Relaxed crystal structures

HgSbP (P3m1), relaxed in optB86b-vdW:
{"group": "P3m1", "cell": {"a": 3.866, "c": 5.718}, "sites": [["Hg", "1a", 0, 0, 0], ["Sb", "1b", "1/3", "2/3", 0.4039], ["P", "1c", "2/3", "1/3", 0.6561]]}

HgSbAs (P3m1), relaxed in optB86b-vdW:
{"group": "P3m1", "cell": {"a": 4, "c": 5.736}, "sites": [["Hg", "1a", 0, 0, 0], ["Sb", "1b", "1/3", "2/3", 0.3871], ["As", "1c", "2/3", "1/3", 0.6491]]}

CdSbP (P3m1), relaxed in optB86b-vdW:
{"group": "P3m1", "cell": {"a": 3.853, "c": 5.418}, "sites": [["Cd", "1a", 0, 0, 0], ["Sb", "1b", "1/3", "2/3", 0.4013], ["P", "1c", "2/3", "1/3", 0.6878]]}

HgAsP (P3m1), relaxed in optB86b-vdW:
{"group": "P3m1", "cell": {"a": 3.436, "c": 7.421}, "sites": [["Hg", "1a", 0, 0, 0], ["As", "1b", "1/3", "2/3", 0.4236], ["P", "1c", "2/3", "1/3", 0.6022]]}

HgBiP (P3m1), relaxed in optB86b-vdW:
{"group": "P3m1", "cell": {"a": 4.019, "c": 5.646}, "sites": [["Hg", "1a", 0, 0, 0], ["Bi", "1b", "1/3", "2/3", 0.4127], ["P", "1c", "2/3", "1/3", 0.6766]]}
